Relaxed structures: P63/mmc AuSn(10-10) on R3m InSe(0001)

4 cells of AuSn(10-10) on 7 of InSe(0001), with [1-213] along [10-10]; the film is strained by +2.8% and −1.5% in the plane and −0.9% along its normal. The learned potential PET-MAD placed the film on the substrate, for up to three pairs of terminations. DFT then relaxed up to 6 Å on each side of the interface, with the rest of the substrate held and the rest of the film rigid, and the same atoms of each slab alone.

The interface (32 Au, 42 In, 42 Se and 32 Sn atoms), relaxed in r2SCAN+rVV10:
148
Lattice="0 6.9663 0 -14.077 -3.4832 0 0 0 51.2" pbc="T T F"
Se -14.072 -3.477 6.552
Se -12.061 0.006 6.552
Se -8.039 0.006 6.552
Se -4.017 0.006 6.552
Se -10.05 3.489 6.552
Se -6.028 3.489 6.552
Se -2.006 3.489 6.552
In -14.072 -1.155 7.825
In -10.05 -1.155 7.825
In -6.028 -1.155 7.825
In -12.061 2.328 7.825
In -8.039 2.328 7.825
In -4.017 2.328 7.825
In -2.006 5.812 7.825
In -10.055 -1.161 10.62
In -6.033 -1.161 10.62
In -12.066 2.322 10.62
In -8.044 2.322 10.62
In -4.022 2.322 10.62
In 0 2.322 10.62
In -2.011 5.805 10.62
Se -12.066 0 11.891
Se -8.044 0 11.891
Se -4.022 0 11.891
Se 0 0 11.891
Se -10.055 3.483 11.891
Se -6.033 3.483 11.891
Se -2.011 3.483 11.891
Se -10.055 -1.161 14.995
Se -6.033 -1.161 14.995
Se -12.066 2.322 14.995
Se -8.044 2.322 14.995
Se -4.022 2.322 14.995
Se 0 2.322 14.995
Se -2.011 5.805 14.995
In -12.066 -2.322 16.265
In -10.055 1.161 16.265
In -6.033 1.161 16.265
In -2.011 1.161 16.265
In -8.044 4.644 16.265
In -4.022 4.644 16.265
In 0 4.644 16.265
In -12.066 -2.322 19.053
In -10.055 1.161 19.053
In -6.033 1.161 19.053
In -2.011 1.161 19.053
In -8.044 4.644 19.053
In -4.022 4.644 19.053
In 0 4.644 19.053
Se -10.055 -1.161 20.323
Se -6.033 -1.161 20.323
Se -12.066 2.322 20.323
Se -8.044 2.322 20.323
Se -4.022 2.322 20.323
Se 0 2.322 20.323
Se -2.011 5.805 20.323
Se -12.066 -2.322 23.428
Se -10.055 1.161 23.428
Se -6.033 1.161 23.428
Se -2.011 1.161 23.428
Se -8.044 4.644 23.428
Se -4.022 4.644 23.428
Se 0 4.644 23.428
In -12.074 -0.003 24.688
In -8.037 0 24.682
In -4.023 0 24.69
In -10.053 3.487 24.672
In -6.037 3.48 24.69
In -2.008 3.486 24.695
In 0.001 6.965 24.7
In -10.059 3.548 27.443
In -12.149 -0.019 27.478
In -7.975 -0.026 27.462
In -4.043 0 27.476
In -6.038 3.443 27.478
In -1.996 3.501 27.485
In -0.014 6.94 27.497
Se -10.057 1.161 28.636
Se -2.026 1.169 28.749
Se -4.035 4.633 28.744
Se -12.073 -2.33 28.783
Se -6.029 1.149 28.816
Se -8.042 4.638 28.774
Se -0.013 4.649 28.837
Sn -13.598 -1.446 31.496
Sn -2.964 -0.6 31.534
Sn -6.473 3.755 31.526
Sn -10.019 1.147 31.608
Au -10.907 -1.261 32.608
Au -5.624 -0.814 32.611
Au -12.68 0.925 32.618
Au -7.364 1.367 32.632
Au -9.15 3.553 32.631
Au -0.327 6.605 32.609
Au -2.134 1.803 32.717
Au -3.838 3.981 32.717
Sn -8.24 -1.048 33.68
Sn -4.76 1.568 33.712
Sn -11.807 3.343 33.678
Sn -1.206 4.22 33.708
Sn -11.791 -0.161 35.109
Sn -1.204 0.69 35.134
Sn -8.254 2.454 35.12
Sn -4.767 5.088 35.138
Au -12.65 -2.57 36.256
Au -9.149 0.045 36.253
Au -3.857 0.517 36.262
Au -10.904 2.247 36.257
Au -5.627 2.658 36.268
Au -0.34 3.121 36.264
Au -7.398 4.866 36.26
Au -2.112 5.26 36.262
Sn -10.023 -2.336 37.459
Sn -6.504 0.276 37.459
Sn -13.543 2.018 37.459
Sn -2.985 2.889 37.459
Sn -13.544 -1.466 38.733
Sn -2.986 -0.596 38.733
Sn -10.025 1.146 38.733
Sn -6.505 3.758 38.733
Au -10.901 -1.25 39.956
Au -5.623 -0.814 39.956
Au -12.662 0.928 39.956
Au -7.382 1.363 39.956
Au -2.104 1.799 39.956
Au -9.143 3.54 39.956
Au -3.863 3.975 39.956
Au -0.344 6.587 39.956
Sn -8.263 -1.03 41.082
Sn -4.744 1.583 41.082
Sn -11.782 3.324 41.082
Sn -1.224 4.195 41.082
Sn -11.772 -0.152 42.499
Sn -1.214 0.718 42.499
Sn -8.252 2.46 42.499
Sn -4.733 5.072 42.499
Au -12.671 -2.555 43.574
Au -9.152 0.057 43.574
Au -3.829 0.507 43.567
Au -10.867 2.249 43.567
Au -5.633 2.67 43.574
Au -0.309 3.12 43.567
Au -7.348 4.861 43.567
Au -2.114 5.282 43.574
Sn -10.012 -2.329 44.699
Sn -6.493 0.283 44.699
Sn -13.531 2.025 44.699
Sn -2.973 2.895 44.699

The strained slab of P63/mmc AuSn(10-10) alone (32 Au and 32 Sn atoms), relaxed in r2SCAN+rVV10:
64
Lattice="0 6.9663 0 -14.077 -3.4832 0 0 0 26.88" pbc="T T F"
Sn -13.542 -1.464 6.825
Sn -2.985 -0.593 6.825
Sn -10.023 1.148 6.825
Sn -6.504 3.761 6.825
Au -10.886 -1.233 7.989
Au -5.641 -0.824 7.988
Au -12.679 0.918 7.988
Au -7.367 1.379 7.989
Au -2.121 1.789 7.988
Au -9.16 3.53 7.988
Au -3.848 3.992 7.989
Au -0.329 6.604 7.989
Sn -8.264 -1.028 9.011
Sn -4.745 1.584 9.011
Sn -11.783 3.325 9.011
Sn -1.225 4.196 9.011
Sn -11.789 -0.16 10.467
Sn -1.231 0.71 10.467
Sn -8.269 2.452 10.467
Sn -4.75 5.064 10.467
Au -12.666 -2.572 11.592
Au -9.147 0.04 11.592
Au -3.872 0.509 11.592
Au -10.911 2.251 11.592
Au -5.628 2.652 11.592
Au -0.353 3.122 11.592
Au -7.392 4.863 11.592
Au -2.109 5.265 11.592
Sn -10.03 -2.337 12.793
Sn -6.511 0.275 12.793
Sn -13.549 2.016 12.793
Sn -2.991 2.887 12.793
Sn -13.55 -1.468 14.067
Sn -2.993 -0.597 14.067
Sn -10.031 1.144 14.067
Sn -6.512 3.757 14.067
Au -10.908 -1.251 15.289
Au -5.63 -0.815 15.29
Au -12.668 0.926 15.29
Au -7.388 1.361 15.289
Au -2.11 1.797 15.29
Au -9.149 3.539 15.29
Au -3.869 3.973 15.289
Au -0.35 6.586 15.289
Sn -8.269 -1.031 16.415
Sn -4.75 1.581 16.415
Sn -11.789 3.323 16.415
Sn -1.231 4.193 16.415
Sn -11.778 -0.154 17.832
Sn -1.22 0.717 17.832
Sn -8.259 2.458 17.832
Sn -4.74 5.071 17.832
Au -12.678 -2.557 18.907
Au -9.159 0.056 18.907
Au -3.835 0.506 18.9
Au -10.873 2.247 18.9
Au -5.639 2.668 18.907
Au -0.316 3.118 18.9
Au -7.354 4.86 18.9
Au -2.12 5.28 18.907
Sn -10.018 -2.331 20.033
Sn -6.499 0.281 20.033
Sn -13.538 2.023 20.033
Sn -2.98 2.894 20.033
